Relaxed point defects in NbSbFe (F-43m)

Each is one defect in a periodic cell, named by the atoms that it adds and removes. Nearby atoms may have rearranged, and its site needn't be the most stable one. Unless it was free, the lattice is the bulk crystal's, which may come from another functional.

One Nb vacancy (Fe16Nb15Sb16, charge -1, atomic moments summing to 2 μB), relaxed in r2SCAN:
47
Lattice="-5.9247 5.9247 -5.9247 5.9247 5.9247 -5.9247 -5.9247 -5.9247 -5.9247" pbc="T T T"
Sb -8.892 2.955 -14.802
Nb -5.916 2.97 -14.815
Fe -4.444 4.445 -13.334
Nb -2.959 2.96 -11.854
Sb -2.963 5.928 -11.85
Sb -2.923 0.005 -11.845
Sb -0.002 2.934 -11.845
Sb -5.925 2.965 -11.849
Fe -10.344 1.489 -10.365
Fe -4.446 1.483 -10.37
Fe -7.408 4.44 -10.372
Fe -1.487 4.444 -10.365
Fe -1.49 10.351 -10.366
Sb -8.892 -2.951 -8.896
Nb -5.916 -2.963 -8.882
Nb -8.893 -0.002 -8.895
Sb -5.925 0.002 -8.886
Nb -2.959 -0.001 -8.893
Sb -0.002 0.006 -8.919
Nb -5.945 2.967 -8.885
Sb -2.962 2.957 -8.896
Nb -0.007 2.963 -8.891
Sb 2.965 2.975 -8.877
Sb -5.922 5.924 -8.883
Nb -2.967 5.936 -8.882
Sb 0.001 5.928 -8.885
Nb 2.966 5.922 -8.88
Fe -4.444 -1.48 -7.408
Fe -7.407 1.482 -7.413
Fe -1.487 1.489 -7.411
Fe -4.439 4.447 -7.405
Fe 1.48 4.45 -7.403
Fe -1.478 7.406 -7.409
Nb -2.969 -2.967 -5.93
Nb -5.925 -0.008 -5.925
Sb -2.963 0.002 -5.924
Nb -0.001 0.002 -5.937
Sb -5.923 2.969 -5.926
Nb -2.968 2.971 -5.917
Sb 0.001 2.966 -5.924
Nb 2.965 2.973 -5.931
Sb -2.972 5.926 -5.925
Nb 0.009 5.926 -5.926
Fe -4.439 1.481 -4.443
Fe 1.486 1.485 -4.448
Fe -1.477 4.444 -4.446
Fe -1.488 1.486 -1.501

One Nb vacancy (Fe16Nb15Sb16, charge -3, atomic moments summing to 2 μB), loosely relaxed in r2SCAN:
47
Lattice="-5.9247 5.9247 -5.9247 5.9247 5.9247 -5.9247 -5.9247 -5.9247 -5.9247" pbc="T T T"
Sb -8.919 2.929 -14.771
Nb -5.952 2.97 -14.818
Fe -4.458 4.455 -13.342
Sb -5.926 2.966 -11.854
Nb -2.957 2.958 -11.873
Sb -2.961 5.925 -11.854
Sb -8.98 0.014 -11.837
Sb -2.908 0 -11.842
Nb -8.892 2.956 -11.808
Sb -0.002 8.936 -11.841
Fe -4.444 1.475 -10.381
Fe -1.474 4.44 -10.385
Fe -10.252 1.592 -10.267
Sb 0.008 0.009 -9.004
Nb -5.945 -2.963 -8.884
Sb -8.916 -2.924 -8.918
Nb -8.894 0.044 -8.899
Sb -5.926 -0.001 -8.886
Nb -2.955 -0.029 -8.897
Sb -2.929 2.932 -8.917
Nb -5.91 2.963 -8.889
Nb 0.039 2.958 -8.896
Nb -2.964 5.902 -8.881
Sb -0.002 5.926 -8.889
Nb 2.963 5.946 -8.885
Sb 3.006 3.011 -8.839
Fe -4.461 -1.486 -7.4
Fe -7.387 1.484 -7.396
Fe -1.47 1.467 -7.417
Fe -4.415 4.404 -7.449
Fe 1.479 4.465 -7.393
Fe -1.482 7.387 -7.396
Nb 0.001 0.001 -5.955
Sb -5.912 -3.053 -5.913
Nb -5.923 -0.012 -5.929
Sb -2.962 0 -5.929
Nb -2.964 2.97 -5.949
Sb -0.002 2.964 -5.929
Nb 2.962 2.967 -5.901
Nb -0.01 5.926 -5.927
Fe -4.447 1.483 -4.453
Fe -1.482 4.454 -4.463
Fe -1.467 -1.467 -4.448
Fe 1.476 1.476 -4.448
Fe 4.369 4.374 -4.398
Sb 0.004 0.005 -2.933
Fe -1.528 1.509 -1.527

One Nb vacancy (Fe16Nb15Sb16, charge -2, atomic moments summing to 3 μB), loosely relaxed in r2SCAN:
47
Lattice="-5.9247 5.9247 -5.9247 5.9247 5.9247 -5.9247 -5.9247 -5.9247 -5.9247" pbc="T T T"
Fe -4.445 4.448 -13.334
Nb -2.957 2.955 -11.863
Sb -8.927 0.002 -11.849
Sb -5.925 2.966 -11.849
Sb -2.962 5.927 -11.849
Fe -4.445 1.474 -10.379
Fe -1.478 4.444 -10.372
Fe -10.339 1.507 -10.347
Nb -8.892 0.01 -8.897
Sb -5.925 0.003 -8.885
Nb -2.957 -0.009 -8.897
Sb 0.001 0.002 -8.925
Sb -2.949 2.946 -8.906
Nb -5.919 2.968 -8.885
Nb 0.005 2.961 -8.893
Sb 2.977 2.982 -8.869
Nb -2.968 5.916 -8.882
Sb 0.001 5.927 -8.886
Sb -2.978 8.871 -8.87
Nb -0.007 8.892 -8.893
Fe -4.445 -1.48 -7.406
Fe -7.403 1.482 -7.406
Fe -1.478 1.481 -7.41
Fe -4.417 4.42 -7.432
Fe 1.479 4.452 -7.402
Fe -1.478 7.401 -7.404
Sb -5.924 -2.997 -5.924
Nb -2.968 -2.969 -5.918
Nb -5.924 0.001 -5.926
Sb -2.961 0.003 -5.924
Nb 0.001 0.001 -5.927
Sb -5.925 3.002 -5.925
Nb -2.968 2.971 -5.938
Sb 0.002 2.964 -5.924
Nb 2.968 2.971 -5.916
Nb 0.002 5.926 -5.926
Sb 3.007 5.926 -5.925
Fe -4.447 1.482 -4.45
Fe -1.477 4.45 -4.452
Fe -1.478 -1.478 -4.447
Fe 1.478 1.478 -4.446
Fe 4.415 4.419 -4.422
Nb -2.956 0.012 -2.956
Sb -2.977 2.981 -2.981
Nb -0.007 2.959 -2.96
Sb 0 0.001 -2.924
Fe -1.508 1.506 -1.508

One Nb vacancy (Fe16Nb15Sb16, charge -4, atomic moments summing to 1 μB), relaxed in r2SCAN:
47
Lattice="-5.9247 5.9247 -5.9247 5.9247 5.9247 -5.9247 -5.9247 -5.9247 -5.9247" pbc="T T T"
Sb -3.019 3.021 -14.864
Nb -5.973 2.969 -14.817
Fe -4.467 4.468 -13.343
Sb -5.921 2.965 -11.852
Nb -2.954 2.953 -11.904
Nb -5.923 5.925 -11.873
Sb -2.96 5.923 -11.854
Sb -8.955 0.016 -11.835
Sb -2.826 0.003 -11.848
Sb 0 2.828 -11.848
Sb -0.014 8.955 -11.836
Fe -4.439 1.465 -10.387
Fe -1.465 4.437 -10.385
Fe -7.383 4.457 -10.369
Fe -4.456 7.384 -10.371
Fe -10.242 1.588 -10.265
Fe -1.593 10.251 -10.266
Sb 0 0.003 -9.024
Nb -2.954 -0.051 -8.899
Sb -5.921 -0.001 -8.885
Nb -8.893 0.051 -8.894
Sb -2.921 2.92 -8.932
Nb -5.9 2.964 -8.889
Nb 0.051 2.957 -8.896
Nb -2.962 5.897 -8.887
Sb 0.004 5.923 -8.889
Nb 2.966 5.977 -8.881
Sb -3.019 -3.012 -8.83
Sb 3.012 3.023 -8.829
Fe -4.468 -1.489 -7.384
Fe -7.383 1.485 -7.397
Fe -1.465 1.468 -7.418
Fe -4.402 4.409 -7.444
Fe 1.486 4.472 -7.381
Fe -1.48 7.385 -7.395
Nb -2.962 2.966 -5.957
Nb -2.969 -2.966 -5.877
Nb -5.923 -0.019 -5.927
Sb -2.96 -0.002 -5.929
Sb 0.004 2.962 -5.929
Nb 2.966 2.972 -5.876
Nb 0.021 5.925 -5.926
Fe -4.455 1.482 -4.469
Fe -1.479 4.458 -4.468
Nb -0.049 2.96 -2.96
Sb -0.014 0.015 -2.896
Fe -1.592 1.586 -1.601

One interstitial Nb atom (Fe16Nb17Sb16, charge +1, atomic moments summing to 2 μB), relaxed in r2SCAN:
49
Lattice="-5.9247 5.9247 -5.9247 5.9247 5.9247 -5.9247 -5.9247 -5.9247 -5.9247" pbc="T T T"
Sb -5.855 5.85 -14.741
Fe -4.44 4.439 -13.327
Nb -8.869 2.957 -11.851
Nb -3.033 3.035 -11.925
Nb -2.966 8.88 -11.858
Sb -8.86 0.004 -11.842
Sb -5.94 2.952 -11.84
Nb -5.925 5.922 -11.832
Sb -2.956 5.95 -11.843
Sb -0.006 8.871 -11.839
Fe -10.362 1.465 -10.384
Fe -4.447 1.481 -10.369
Nb -1.479 1.478 -10.373
Fe -7.406 4.436 -10.368
Fe -1.492 4.448 -10.379
Fe -1.48 10.356 -10.367
Nb -8.865 -0.004 -8.89
Sb -5.938 0.007 -8.896
Sb -8.886 2.948 -8.897
Nb -5.945 2.964 -8.884
Nb -2.962 5.946 -8.887
Sb -0.005 5.931 -8.894
Sb -2.954 8.869 -8.894
Nb 0.004 8.864 -8.884
Nb -3.028 -0.073 -8.815
Sb -3.032 3.032 -8.815
Nb 0.057 3.031 -8.814
Fe -4.442 -1.477 -7.408
Fe -7.405 1.481 -7.412
Fe -1.491 1.469 -7.398
Fe -4.442 4.448 -7.405
Fe 1.5 4.45 -7.402
Fe -1.477 7.403 -7.412
Sb -5.857 -2.892 -5.998
Nb -5.847 5.85 -6.003
Sb 2.905 5.855 -5.994
Nb -5.926 0.017 -5.926
Sb -2.957 0.003 -5.897
Nb -2.961 2.96 -5.907
Sb -0.003 2.955 -5.916
Nb 0 5.919 -5.931
Fe -4.443 1.478 -4.444
Fe 1.482 1.481 -4.446
Fe -1.476 4.438 -4.446
Nb -2.967 -0.01 -2.97
Sb -0.007 0.009 -2.981
Sb -2.953 2.952 -2.98
Nb 0.004 2.965 -2.983
Fe -1.479 1.481 -1.494

One interstitial Nb atom (Fe16Nb17Sb16, charge +3), relaxed in r2SCAN:
49
Lattice="-5.9247 5.9247 -5.9247 5.9247 5.9247 -5.9247 -5.9247 -5.9247 -5.9247" pbc="T T T"
Fe -7.386 4.46 -16.303
Sb -5.843 5.835 -14.724
Fe -4.417 4.419 -13.309
Nb -8.877 2.956 -11.858
Nb -3.05 3.042 -11.934
Nb -2.96 8.882 -11.858
Sb -8.844 0.004 -11.85
Sb -5.956 2.952 -11.848
Sb -2.957 5.958 -11.847
Sb -0.007 8.858 -11.845
Fe -10.384 1.454 -10.391
Fe -4.423 1.496 -10.38
Nb -1.472 1.481 -10.361
Fe -7.408 4.432 -10.369
Fe -1.505 4.422 -10.384
Fe 1.479 7.403 -10.367
Nb -8.85 -0.005 -8.896
Sb -5.926 0.01 -8.901
Sb -8.893 2.947 -8.901
Nb -5.963 2.963 -8.893
Sb -0.006 5.917 -8.899
Nb -2.959 5.964 -8.899
Nb -0.001 8.845 -8.895
Sb -2.953 8.888 -8.9
Nb -3.028 -0.063 -8.788
Sb -3.045 3.045 -8.801
Nb 0.059 3.021 -8.792
Fe -4.438 -1.472 -7.406
Fe -7.405 1.48 -7.426
Fe -1.487 1.474 -7.402
Fe 1.49 4.44 -7.399
Fe -4.469 4.467 -7.384
Fe -1.478 7.404 -7.427
Sb -5.862 -2.893 -6.01
Nb -5.83 5.845 -6.011
Sb 2.909 5.858 -6.002
Nb -5.93 0.012 -5.931
Sb -2.962 0.001 -5.89
Nb -0.01 0.003 -5.89
Nb -2.953 2.952 -5.888
Sb 0.001 2.955 -5.902
Nb 0.005 5.922 -5.934
Fe 1.482 1.48 -4.443
Fe -1.475 4.441 -4.445
Nb -2.966 -0.01 -2.968
Sb -0.01 0.01 -2.985
Sb -2.951 2.948 -2.981
Nb 0.004 2.967 -2.98
Fe -1.478 1.479 -1.49

One interstitial Fe atom (Fe17Nb16Sb16, charge +2, atomic moments summing to 4.2 μB), relaxed in r2SCAN:
49
Lattice="-5.9247 5.9247 -5.9247 5.9247 5.9247 -5.9247 -5.9247 -5.9247 -5.9247" pbc="T T T"
Sb -5.878 5.872 -14.764
Fe -1.48 1.479 -13.326
Fe -4.431 4.432 -13.323
Nb -8.883 2.96 -11.854
Nb -3.015 3.009 -11.904
Nb -2.96 8.887 -11.855
Sb -8.864 0.004 -11.846
Sb -5.941 2.954 -11.846
Nb -5.925 5.919 -11.833
Sb -2.958 5.942 -11.847
Sb -0.004 8.87 -11.845
Fe -1.475 -1.461 -10.373
Fe -4.415 1.484 -10.375
Fe 1.457 1.47 -10.379
Fe -7.406 4.436 -10.371
Fe -1.487 4.417 -10.376
Fe -4.442 7.405 -10.37
Fe -1.471 1.488 -10.345
Nb -8.87 -0.006 -8.889
Sb -5.931 0.006 -8.895
Sb -8.882 2.953 -8.894
Nb -5.94 2.965 -8.887
Nb -2.962 5.941 -8.89
Sb -0.004 5.925 -8.893
Sb -2.955 8.881 -8.894
Nb 0.002 8.866 -8.888
Nb -3.009 -0.047 -8.839
Sb -3.011 3.01 -8.839
Nb 0.045 3.003 -8.841
Fe -4.437 -1.477 -7.412
Fe -7.404 1.479 -7.416
Fe -1.483 1.476 -7.423
Fe 1.48 4.437 -7.409
Fe -4.454 4.452 -7.398
Fe -1.479 7.403 -7.416
Sb -5.89 -2.926 -5.974
Nb -5.87 5.874 -5.979
Sb 2.935 5.889 -5.966
Nb -5.927 0.003 -5.929
Sb -2.961 0 -5.906
Nb -2.963 2.962 -5.907
Sb 0 2.957 -5.912
Nb 0.006 5.922 -5.929
Fe -4.444 1.477 -4.444
Fe -1.477 4.442 -4.447
Nb -2.965 -0.008 -2.965
Sb -0.004 0.004 -2.976
Sb -2.957 2.955 -2.975
Nb 0.004 2.966 -2.973

One interstitial Fe atom (Fe17Nb16Sb16, charge +4, atomic moments summing to 4.2 μB), relaxed in r2SCAN:
49
Lattice="-5.9247 5.9247 -5.9247 5.9247 5.9247 -5.9247 -5.9247 -5.9247 -5.9247" pbc="T T T"
Sb -5.881 5.875 -14.764
Fe -1.48 1.479 -13.312
Fe -4.433 4.429 -13.322
Nb -8.874 2.968 -11.859
Nb -3.023 3.003 -11.894
Nb -2.96 8.864 -11.852
Sb -8.865 0.006 -11.841
Sb -5.944 2.954 -11.841
Nb -5.924 5.922 -11.828
Sb -2.958 5.935 -11.844
Sb -0.002 8.874 -11.844
Fe -1.48 -1.462 -10.371
Fe -4.412 1.48 -10.37
Fe -1.479 1.478 -10.374
Fe 1.451 1.478 -10.37
Fe -7.405 4.437 -10.371
Fe -1.48 4.419 -10.371
Fe -4.442 7.404 -10.371
Nb -8.873 -0.011 -8.879
Sb -5.943 0.006 -8.894
Sb -8.866 2.953 -8.893
Nb -5.937 2.969 -8.88
Nb -2.962 5.945 -8.886
Sb -0.002 5.933 -8.892
Sb -2.958 8.875 -8.892
Nb 0.001 8.863 -8.886
Nb -3.023 -0.044 -8.847
Sb -3.003 3.008 -8.84
Nb 0.063 3.001 -8.847
Fe -4.435 -1.473 -7.42
Fe -7.405 1.478 -7.412
Fe -1.48 1.479 -7.432
Fe 1.477 4.431 -7.42
Fe -4.451 4.453 -7.397
Fe -1.48 7.404 -7.406
Sb -5.881 -2.916 -5.973
Nb -5.862 5.88 -5.969
Sb 2.921 5.875 -5.972
Nb -5.925 0.02 -5.926
Sb -2.959 0.003 -5.914
Nb -2.961 2.962 -5.904
Sb -0.001 2.957 -5.914
Nb -0.01 5.915 -5.933
Fe -4.443 1.479 -4.446
Fe -1.48 4.444 -4.446
Nb -2.96 -0.003 -2.985
Sb -0.003 0.004 -2.974
Sb -2.957 2.955 -2.974
Nb 0 2.962 -2.985

One interstitial Fe atom (Fe17Nb16Sb16, charge +3, atomic moments summing to 5.3 μB), relaxed in r2SCAN:
49
Lattice="-5.9247 5.9247 -5.9247 5.9247 5.9247 -5.9247 -5.9247 -5.9247 -5.9247" pbc="T T T"
Sb -5.88 5.876 -14.765
Fe -1.48 1.479 -13.313
Fe -4.434 4.431 -13.323
Nb -8.876 2.966 -11.856
Nb -3.024 3.01 -11.901
Nb -2.959 8.87 -11.854
Sb -8.865 0.005 -11.842
Sb -5.945 2.955 -11.843
Nb -5.926 5.919 -11.834
Sb -2.959 5.936 -11.844
Sb -0.001 8.872 -11.845
Fe -1.48 -1.462 -10.371
Fe -4.422 1.479 -10.37
Fe -1.478 1.479 -10.368
Fe 1.461 1.479 -10.37
Fe -7.405 4.44 -10.371
Fe -1.48 4.418 -10.37
Fe -4.442 7.404 -10.371
Nb -8.874 -0.007 -8.883
Sb -5.944 0.004 -8.892
Sb -8.867 2.956 -8.891
Nb -5.937 2.965 -8.883
Nb -2.96 5.94 -8.884
Sb 0 5.934 -8.89
Sb -2.959 8.873 -8.89
Nb 0.001 8.867 -8.884
Nb -3.025 -0.052 -8.839
Sb -3.005 3.008 -8.841
Nb 0.065 3.01 -8.839
Fe -4.435 -1.476 -7.418
Fe -7.405 1.479 -7.411
Fe -1.48 1.479 -7.433
Fe 1.477 4.434 -7.417
Fe -4.451 4.451 -7.398
Fe -1.48 7.403 -7.41
Sb -5.88 -2.918 -5.972
Nb -5.86 5.872 -5.977
Sb 2.921 5.877 -5.971
Nb -5.926 0.013 -5.93
Sb -2.96 0.003 -5.913
Nb -2.959 2.964 -5.909
Sb 0 2.957 -5.914
Nb -0.008 5.918 -5.931
Fe -4.443 1.479 -4.446
Fe -1.48 4.442 -4.446
Nb -2.96 -0.005 -2.981
Sb -0.001 0.003 -2.976
Sb -2.958 2.957 -2.975
Nb 0 2.964 -2.982

One interstitial Fe atom (Fe17Nb16Sb16, charge +5, atomic moments summing to 5.2 μB), relaxed in r2SCAN:
49
Lattice="-5.9247 5.9247 -5.9247 5.9247 5.9247 -5.9247 -5.9247 -5.9247 -5.9247" pbc="T T T"
Sb -5.882 5.872 -14.763
Fe -1.479 1.478 -13.314
Fe -4.433 4.43 -13.322
Nb -8.872 2.964 -11.861
Nb -3.024 2.992 -11.906
Nb -2.963 8.855 -11.858
Sb -8.866 0.004 -11.838
Sb -5.943 2.955 -11.838
Sb -2.96 5.933 -11.843
Sb 0.001 8.875 -11.843
Fe -1.478 -1.468 -10.372
Fe -4.406 1.481 -10.371
Fe -1.48 1.477 -10.378
Fe 1.446 1.477 -10.372
Fe -7.405 4.439 -10.372
Fe -1.48 4.425 -10.372
Fe -4.443 7.403 -10.371
Nb -8.871 -0.005 -8.876
Sb -5.941 0.005 -8.896
Sb -8.87 2.955 -8.896
Nb -5.939 2.964 -8.876
Sb 0.001 5.932 -8.892
Nb -2.964 5.952 -8.877
Sb -2.96 8.877 -8.893
Nb 0.004 8.855 -8.877
Nb -3.024 -0.032 -8.835
Sb -3.002 3.011 -8.839
Nb 0.064 2.99 -8.835
Fe -4.434 -1.474 -7.421
Fe -7.405 1.478 -7.414
Fe -1.48 1.479 -7.431
Fe 1.474 4.431 -7.42
Fe -4.452 4.452 -7.397
Fe -1.48 7.403 -7.405
Sb -5.882 -2.912 -5.973
Nb -5.86 5.891 -5.982
Sb 2.921 5.871 -5.973
Nb -5.922 0.029 -5.933
Sb -2.96 0.001 -5.911
Nb 0 0.002 -5.906
Nb -2.961 2.957 -5.906
Sb 0 2.958 -5.911
Nb -0.013 5.92 -5.936
Fe -4.441 1.479 -4.447
Fe -1.479 4.443 -4.447
Nb -2.959 0.002 -2.98
Sb -0.001 0.002 -2.977
Sb -2.959 2.957 -2.975
Nb -0.001 2.957 -2.98

One interstitial Sb atom (Fe16Nb16Sb17, charge +1), loosely relaxed in r2SCAN:
49
Lattice="-5.9247 5.9247 -5.9247 5.9247 5.9247 -5.9247 -5.9247 -5.9247 -5.9247" pbc="T T T"
Sb -2.941 2.935 -14.767
Sb -5.832 5.857 -14.722
Fe -4.458 4.437 -13.354
Fe -7.396 1.482 -13.316
Fe -1.444 1.453 -13.28
Nb -8.822 2.959 -11.858
Nb -3.004 3.217 -11.869
Sb -2.988 6.004 -11.873
Nb -0.015 5.971 -11.858
Nb -2.948 8.824 -11.854
Sb -8.868 0.005 -11.84
Sb -5.891 2.943 -11.83
Sb -1.63 1.475 -10.574
Fe -10.346 1.469 -10.369
Fe -7.398 4.437 -10.367
Fe -1.515 4.529 -10.371
Fe -4.414 1.468 -10.344
Fe -1.414 10.312 -10.346
Nb -8.85 -0.01 -8.898
Sb -5.899 -0.001 -8.904
Sb -8.9 2.948 -8.902
Nb -5.952 2.944 -8.895
Nb -0.019 2.975 -8.872
Sb -0.01 5.931 -8.895
Nb -2.968 5.971 -8.885
Sb -2.946 8.885 -8.9
Nb 0.015 8.873 -8.884
Nb -2.939 -0.049 -8.794
Sb -3.067 3.078 -8.754
Fe 1.398 4.379 -7.49
Fe -4.402 -1.459 -7.447
Fe -7.388 1.483 -7.427
Fe -1.499 1.48 -7.359
Fe -4.459 4.473 -7.379
Sb 2.803 5.688 -6.077
Sb -5.766 -2.836 -6.029
Sb -2.968 -0.007 -5.901
Nb -0.016 -0.004 -5.888
Sb -5.915 2.929 -5.929
Nb -2.953 2.956 -5.865
Sb -0.001 2.951 -5.925
Nb -5.83 5.803 -5.92
Nb -0.043 5.922 -5.932
Fe -4.429 1.478 -4.436
Fe 1.463 1.486 -4.424
Fe -1.478 4.431 -4.44
Nb -2.964 -0.001 -3.001
Nb 0.002 2.945 -2.983
Sb -0.009 0.002 -2.937

One interstitial Sb atom (Fe16Nb16Sb17, charge -1), loosely relaxed in r2SCAN:
49
Lattice="-5.9247 5.9247 -5.9247 5.9247 5.9247 -5.9247 -5.9247 -5.9247 -5.9247" pbc="T T T"
Fe -4.563 7.222 -16.406
Nb -5.91 2.936 -14.777
Sb -5.933 5.885 -14.807
Nb -2.971 6.029 -14.817
Sb -2.037 9.543 -13.859
Fe -4.452 4.435 -13.329
Nb -8.863 2.901 -12.097
Nb -2.999 2.949 -11.868
Sb -0.061 2.87 -11.907
Sb -2.966 5.897 -11.856
Sb -2.965 0.001 -11.814
Sb -5.945 2.934 -11.837
Nb -5.938 5.886 -11.835
Nb -2.996 8.827 -11.608
Fe -4.415 1.439 -10.384
Fe -1.532 4.38 -10.377
Fe -7.334 4.5 -10.439
Fe -4.477 7.352 -10.35
Fe -1.491 10.298 -10.312
Sb -8.89 -2.867 -8.89
Nb -2.968 -0.069 -8.887
Sb -5.931 -0.037 -8.896
Nb -5.709 2.883 -8.921
Sb -2.96 2.902 -8.891
Nb -0.21 2.895 -8.866
Sb -5.895 5.91 -8.887
Nb -2.961 5.86 -8.894
Sb -0.026 5.898 -8.896
Nb 2.953 6.081 -8.884
Sb -2.967 8.799 -8.889
Fe -4.441 -1.546 -7.468
Fe -1.517 1.437 -7.401
Fe -4.392 4.373 -7.41
Fe -1.454 7.35 -7.438
Fe 4.399 7.412 -7.447
Fe -7.298 1.326 -7.313
Fe 1.411 4.506 -7.33
Sb -2.964 -0.013 -5.951
Nb -5.917 -0.098 -5.925
Sb -5.857 2.867 -5.858
Nb -2.929 2.944 -5.916
Sb 0.012 2.931 -5.943
Nb -5.943 5.81 -5.942
Sb -2.964 5.89 -5.928
Nb 0.012 5.887 -5.948
Fe -1.477 4.432 -4.456
Fe -4.404 1.478 -4.409
Sb -3.819 -2.402 -3.858
Nb -0.023 2.943 -3.002

Nb in place of one Fe atom (Fe15Nb17Sb16, charge +1), loosely relaxed in r2SCAN:
48
Lattice="-5.9247 5.9247 -5.9247 5.9247 5.9247 -5.9247 -5.9247 -5.9247 -5.9247" pbc="T T T"
Nb -5.963 2.967 -14.781
Nb -2.905 5.841 -14.702
Fe -7.477 1.464 -13.27
Fe -4.446 4.426 -13.321
Fe -1.467 7.406 -13.284
Nb -2.984 2.967 -11.86
Sb -0.066 3.02 -11.879
Nb -5.895 -0.022 -11.818
Sb -2.981 0.008 -11.832
Sb -5.903 2.94 -11.817
Sb -2.982 5.935 -11.828
Nb -0.028 5.946 -11.841
Nb -2.956 8.888 -11.834
Sb 0.009 8.872 -11.825
Nb -10.157 1.462 -10.58
Fe -4.441 1.472 -10.371
Fe -1.512 4.477 -10.359
Fe -4.447 7.397 -10.382
Fe -1.493 10.348 -10.368
Fe 1.454 7.411 -10.346
Nb -5.949 -2.945 -8.89
Sb -5.921 0.021 -8.88
Nb -2.962 -0.012 -8.879
Sb 0.014 0.023 -8.908
Sb -2.954 2.939 -8.907
Nb -5.916 2.976 -8.871
Nb -0.02 3.005 -8.862
Nb -2.997 5.902 -8.913
Sb -0.023 5.945 -8.864
Nb 2.952 5.944 -8.865
Sb 2.935 8.869 -8.897
Sb 2.999 3.017 -8.822
Fe -4.478 4.371 -7.472
Fe -4.428 -1.417 -7.429
Fe -1.48 1.479 -7.41
Fe 1.471 4.468 -7.389
Fe 4.399 7.405 -7.423
Nb -2.812 -2.654 -6.071
Sb -2.868 5.638 -6.016
Nb 5.815 5.832 -6
Nb -0.01 -0.01 -5.938
Sb -2.989 0.081 -5.902
Nb -2.952 2.875 -5.938
Sb 0.021 2.941 -5.931
Fe -1.467 -1.418 -4.457
Fe -1.418 4.365 -4.416
Sb -0.007 0.022 -2.976
Sb 2.924 2.94 -2.986

Nb in place of one Fe atom (Fe15Nb17Sb16, charge +3, atomic moments summing to 2.2 μB), loosely relaxed in r2SCAN:
48
Lattice="-5.9247 5.9247 -5.9247 5.9247 5.9247 -5.9247 -5.9247 -5.9247 -5.9247" pbc="T T T"
Sb -5.95 5.894 -14.785
Sb -2.928 8.894 -14.776
Fe -4.432 4.442 -13.336
Nb -8.669 3.032 -11.924
Sb -2.966 -0.005 -11.82
Sb -5.873 2.95 -11.839
Nb -3.031 2.943 -11.841
Nb -5.924 5.923 -11.835
Sb -2.964 5.926 -11.842
Nb -2.955 8.879 -11.832
Nb 1.291 1.673 -10.548
Fe -4.432 1.474 -10.368
Fe -7.353 4.448 -10.373
Fe -4.431 7.395 -10.373
Fe -1.484 10.317 -10.376
Fe -1.492 4.457 -10.343
Nb -8.866 -0.019 -8.869
Sb -5.93 0.009 -8.9
Nb -2.973 -0.012 -8.879
Sb -2.968 2.931 -8.887
Nb -5.907 2.955 -8.88
Sb -5.891 5.921 -8.897
Nb -2.941 5.907 -8.883
Sb 0.034 5.929 -8.888
Sb -2.96 8.858 -8.896
Nb -0.003 8.865 -8.892
Nb -0.072 3.026 -8.675
Fe -4.412 -1.456 -7.441
Fe -7.391 1.468 -7.391
Fe -1.485 1.48 -7.36
Fe -4.443 4.395 -7.423
Fe 1.483 4.455 -7.357
Fe -1.433 7.403 -7.418
Sb -6.15 -2.751 -6.158
Nb -5.994 5.728 -5.997
Sb -2.957 0.003 -5.898
Nb -5.913 0.067 -5.928
Sb -5.913 2.918 -5.917
Nb -2.957 2.94 -5.922
Sb 0.013 2.951 -5.877
Sb -2.936 5.894 -5.929
Nb 0.016 5.913 -5.922
Fe -4.436 1.476 -4.447
Fe -1.468 4.422 -4.44
Sb -2.971 2.952 -2.973
Nb 0.005 2.961 -3.042
Nb -2.941 -0.008 -2.95
Fe -1.503 1.446 -1.518

Nb in place of one Fe atom (Fe15Nb17Sb16, charge +2, atomic moments summing to 1.1 μB), loosely relaxed in r2SCAN:
48
Lattice="-5.9247 5.9247 -5.9247 5.9247 5.9247 -5.9247 -5.9247 -5.9247 -5.9247" pbc="T T T"
Sb -5.941 5.893 -14.784
Nb -2.953 5.903 -14.79
Fe -4.435 4.432 -13.327
Nb -3.028 2.949 -11.852
Nb -8.672 3.041 -11.939
Sb -2.965 -0.004 -11.823
Sb -5.874 2.949 -11.839
Nb -5.92 5.913 -11.839
Sb -2.963 5.921 -11.846
Nb -2.952 8.879 -11.839
Nb 1.287 1.688 -10.551
Fe -4.435 1.472 -10.366
Fe -7.357 4.448 -10.371
Fe -4.431 7.392 -10.374
Fe -1.485 10.316 -10.379
Fe -1.491 4.453 -10.347
Sb -5.931 0.008 -8.898
Nb -2.969 -0.015 -8.876
Sb -2.968 2.933 -8.89
Sb -8.848 2.967 -8.853
Nb -5.903 2.957 -8.879
Sb -5.89 5.924 -8.898
Nb -2.938 5.901 -8.887
Sb 0.036 5.931 -8.891
Sb -2.959 8.855 -8.903
Nb 0.003 8.87 -8.883
Nb -0.073 3.029 -8.663
Fe -4.415 -1.458 -7.441
Fe -7.39 1.469 -7.391
Fe -1.488 1.484 -7.357
Fe -4.45 4.396 -7.417
Fe 1.477 4.45 -7.355
Fe -1.439 7.402 -7.419
Sb -6.143 -2.753 -6.166
Nb -5.99 5.728 -5.995
Sb -2.958 0.009 -5.895
Nb -5.914 0.061 -5.924
Sb -5.911 2.915 -5.913
Nb -2.955 2.947 -5.924
Sb 0.015 2.946 -5.871
Sb -2.936 5.898 -5.927
Nb 0.019 5.912 -5.924
Fe -4.437 1.48 -4.444
Fe -1.467 4.425 -4.442
Sb -2.972 2.959 -2.971
Nb 0.002 2.956 -3.038
Nb -2.936 -0.004 -2.944
Fe -1.511 1.449 -1.521
